Relaxed crystal structures

NbSn2 (P6222), relaxed in r2SCAN:
{"group": "P6_222", "cell": {"a": 5.381, "c": 7.445}, "sites": [["Nb", "3c", 0.5, 0, 0], ["Sn", "6i", 0.1676, 0.3352, 0]]}

ZrSn2 (P6222), relaxed in r2SCAN:
{"group": "P6_222", "cell": {"a": 5.552, "c": 7.687}, "sites": [["Zr", "3c", 0.5, 0, 0], ["Sn", "6i", 0.1676, 0.3352, 0]]}
